Relaxed structures: Ge0.875Sn0.125/Si0.375Ge0.625 on Ge0.875Sn0.125(001)

Each layer is strained to the substrate's lattice, and an alloy is one quasirandom cell.

Bulk Si0.375Ge0.625, strained in its (001) plane (20 Ge and 12 Si atoms), relaxed in r2SCAN+rVV10:
32
Lattice="8.1473 0 0 0 8.1473 0 0 0 10.8294" pbc="T T T"
Si 4.07 4.071 0.64
Si 4.1 0.004 0.654
Si 8.122 0.001 0.704
Si 0.004 4.074 0.69
Si 6.1 0.027 1.996
Ge 6.099 4.046 1.994
Ge 2.049 4.106 2.002
Ge 2.049 8.115 2.003
Si 6.106 2.01 3.331
Ge 2.04 2.04 3.36
Si 2.067 6.107 3.383
Ge 6.08 6.138 3.354
Ge 4.109 2.036 4.701
Ge 8.111 2.036 4.704
Ge 0.024 6.11 4.712
Si 4.052 6.11 4.709
Ge 0.005 0.004 6.1
Ge 4.102 4.098 6.078
Ge 8.119 4.069 6.116
Ge 4.069 8.123 6.061
Ge 2.051 0.027 7.482
Ge 2.05 4.046 7.48
Si 6.097 4.082 7.456
Ge 6.097 8.139 7.456
Si 2.069 2.034 8.845
Ge 6.079 2.065 8.815
Ge 6.081 6.081 8.823
Ge 2.064 6.113 8.854
Ge 0.024 2.038 10.182
Si 4.051 2.039 10.179
Si 4.085 6.109 10.201
Ge 8.134 6.11 10.206

A superlattice of the two layers (71 Ge, 20 Si and 5 Sn atoms), relaxed in r2SCAN:
96
Lattice="8.1473 0 0 0 8.1473 0 0 0 33.5558" pbc="T T T"
Ge 4.095 4.102 0.717
Ge 8.126 4.101 0.702
Ge 4.081 8.113 0.748
Ge 8.143 8.113 0.733
Ge 2.025 4.095 2.072
Ge 2.027 8.121 2.133
Ge 6.124 4.098 2.15
Ge 6.125 8.115 2.159
Ge 1.958 2.062 3.436
Ge 6.194 2.034 3.516
Ge 2.043 6.077 3.551
Ge 6.108 6.104 3.612
Ge 0.047 2.055 4.952
Sn 4.033 2.05 4.975
Ge 0.027 6.088 4.972
Ge 4.049 6.081 5.021
Ge 0.103 8.141 6.328
Ge 0.024 4.078 6.415
Ge 3.951 8.067 6.446
Ge 4.056 4.134 6.532
Sn 6.136 0.054 7.831
Ge 6.148 4.039 7.843
Ge 2.005 4.101 7.922
Ge 1.991 8.113 7.91
Ge 1.953 2.035 9.281
Ge 6.204 2.135 9.355
Ge 2.011 6.107 9.397
Sn 6.113 6.034 9.483
Ge 0.027 2.061 10.82
Sn 4.057 2.057 10.829
Ge 0.103 6.097 10.916
Ge 3.953 6.093 10.934
Ge 0.022 0.004 12.251
Ge 0.048 4.077 12.292
Ge 4.025 4.138 12.402
Ge 4.05 8.085 12.361
Ge 6.145 4.104 13.696
Ge 1.999 8.141 13.735
Ge 6.146 8.12 13.688
Ge 1.999 4.084 13.792
Ge 1.942 2.022 15.118
Ge 6.199 2.035 15.053
Ge 6.137 6.114 15.146
Ge 2.01 6.13 15.192
Sn 4.084 2.028 16.569
Ge 8.131 2.028 16.583
Ge 4.091 6.123 16.568
Ge 8.129 6.123 16.602
Si 8.139 4.082 17.923
Si 4.081 4.172 17.98
Si 4.109 8.053 18.016
Si 8.112 8.142 17.96
Si 6.12 -0.001 19.308
Ge 2.025 4.128 19.284
Ge 6.121 4.075 19.297
Ge 2.026 8.098 19.302
Ge 2.038 2.046 20.64
Si 6.111 2.012 20.615
Si 2.041 6.105 20.701
Ge 6.111 6.137 20.692
Ge 4.109 2.038 21.992
Ge 8.113 2.039 22.007
Si 4.05 6.109 22.01
Ge 0.03 6.109 22.064
Ge 0.008 0.014 23.426
Ge 4.102 4.096 23.388
Ge 8.122 4.061 23.444
Ge 4.068 8.125 23.369
Ge 2.055 0.033 24.809
Ge 2.055 4.041 24.806
Si 6.096 4.078 24.779
Ge 6.096 8.142 24.78
Ge 6.077 2.066 26.147
Si 2.074 2.035 26.179
Ge 2.067 6.113 26.183
Ge 6.081 6.079 26.152
Ge 0.028 2.039 27.519
Si 4.052 2.04 27.514
Si 4.087 6.107 27.538
Ge 8.135 6.108 27.544
Si 4.103 0.007 28.818
Si 4.071 4.066 28.812
Si 8.123 0.002 28.875
Si 0.008 4.072 28.87
Si 6.096 0.031 30.164
Ge 6.096 4.039 30.174
Ge 2.057 4.101 30.191
Ge 2.056 8.117 30.174
Si 6.104 2.003 31.523
Ge 6.07 6.142 31.516
Ge 2.048 2.03 31.557
Si 2.08 6.114 31.56
Ge 4.115 2.023 32.918
Ge 8.11 2.023 32.903
Ge 0.016 6.118 32.853
Si 4.063 6.118 32.907
